Relaxed structures: SrPtCu4

In SrPtCu4, every Cu atom was replaced by Ni, Zn, Ag or Au. Each began in the structure of SrPtCu4, and the atoms and the lattice relaxed within its symmetry.

SrPtCu4 (P-6m2), relaxed in r2SCAN (GPAW):
{"group": "P-6m2", "cell": {"a": 5.252, "c": 4.113}, "sites": [["Cu", "1e", "2/3", "1/3", 0], ["Cu", "3k", 0.5047, 0.0094, 0.5], ["Pt", "1c", "1/3", "2/3", 0], ["Sr", "1a", 0, 0, 0]]}

SrPtCu4 (P-6m2), relaxed in TM (VASP):
{"group": "P-6m2", "cell": {"a": 5.194, "c": 4.093}, "sites": [["Cu", "1e", "2/3", "1/3", 0], ["Cu", "3k", 0.5042, 0.0083, 0.5], ["Pt", "1c", "1/3", "2/3", 0], ["Sr", "1a", 0, 0, 0]]}

SrPtZn4 (P-6m2), relaxed in r2SCAN (GPAW):
{"group": "P-6m2", "cell": {"a": 5.484, "c": 4.23}, "sites": [["Pt", "1c", "1/3", "2/3", 0], ["Sr", "1a", 0, 0, 0], ["Zn", "1e", "2/3", "1/3", 0], ["Zn", "3k", 0.0023, 0.5012, 0.5]]}

SrPtZn4 (P-6m2), relaxed in TM (VASP):
{"group": "P-6m2", "cell": {"a": 5.41, "c": 4.23}, "sites": [["Pt", "1c", "1/3", "2/3", 0], ["Sr", "1a", 0, 0, 0], ["Zn", "1e", "2/3", "1/3", 0], ["Zn", "3k", 0.0054, 0.5027, 0.5]]}

SrPtAg4 (P-6m2), relaxed in r2SCAN (GPAW):
{"group": "P-6m2", "cell": {"a": 5.605, "c": 4.597}, "sites": [["Ag", "1e", "2/3", "1/3", 0], ["Ag", "3k", 0.0012, 0.5006, 0.5], ["Pt", "1c", "1/3", "2/3", 0], ["Sr", "1a", 0, 0, 0]]}

SrPtAg4 (P-6m2), relaxed in TM (VASP):
{"group": "P-6m2", "cell": {"a": 5.557, "c": 4.557}, "sites": [["Ag", "1e", "2/3", "1/3", 0], ["Ag", "3k", 0.0012, 0.5006, 0.5], ["Pt", "1c", "1/3", "2/3", 0], ["Sr", "1a", 0, 0, 0]]}

SrPtAu4 (P-6m2), relaxed in r2SCAN (GPAW):
{"group": "P-6m2", "cell": {"a": 5.654, "c": 4.559}, "sites": [["Au", "1e", "2/3", "1/3", 0], ["Au", "3k", 0.0021, 0.501, 0.5], ["Pt", "1c", "1/3", "2/3", 0], ["Sr", "1a", 0, 0, 0]]}

SrPtAu4 (P-6m2), relaxed in TM (VASP):
{"group": "P-6m2", "cell": {"a": 5.584, "c": 4.512}, "sites": [["Au", "1e", "2/3", "1/3", 0], ["Au", "3k", 0.0018, 0.5009, 0.5], ["Pt", "1c", "1/3", "2/3", 0], ["Sr", "1a", 0, 0, 0]]}

SrPtAu4 (P-6m2), held on the lattice of SrPtCu4, relaxed in PBEsol (VASP):
{"group": "P-6m2", "cell": {"a": 5.196, "c": 4.089}, "sites": [["Au", "1e", "2/3", "1/3", 0], ["Au", "3k", 0.0011, 0.5005, 0.5], ["Pt", "1c", "1/3", "2/3", 0], ["Sr", "1a", 0, 0, 0]]}

SrPtAu4 (P-6m2), held on the lattice of SrPtCu4, relaxed in r2SCAN (GPAW):
{"group": "P-6m2", "cell": {"a": 5.253, "c": 4.113}, "sites": [["Au", "1e", "2/3", "1/3", 0], ["Au", "3k", 0.0016, 0.5008, 0.5], ["Pt", "1c", "1/3", "2/3", 0], ["Sr", "1a", 0, 0, 0]]}

SrPtAu4 (P-6m2), held on the lattice of SrPtCu4, relaxed in TM (VASP):
{"group": "P-6m2", "cell": {"a": 5.196, "c": 4.093}, "sites": [["Au", "1e", "2/3", "1/3", 0], ["Au", "3k", 0.0011, 0.5005, 0.5], ["Pt", "1c", "1/3", "2/3", 0], ["Sr", "1a", 0, 0, 0]]}
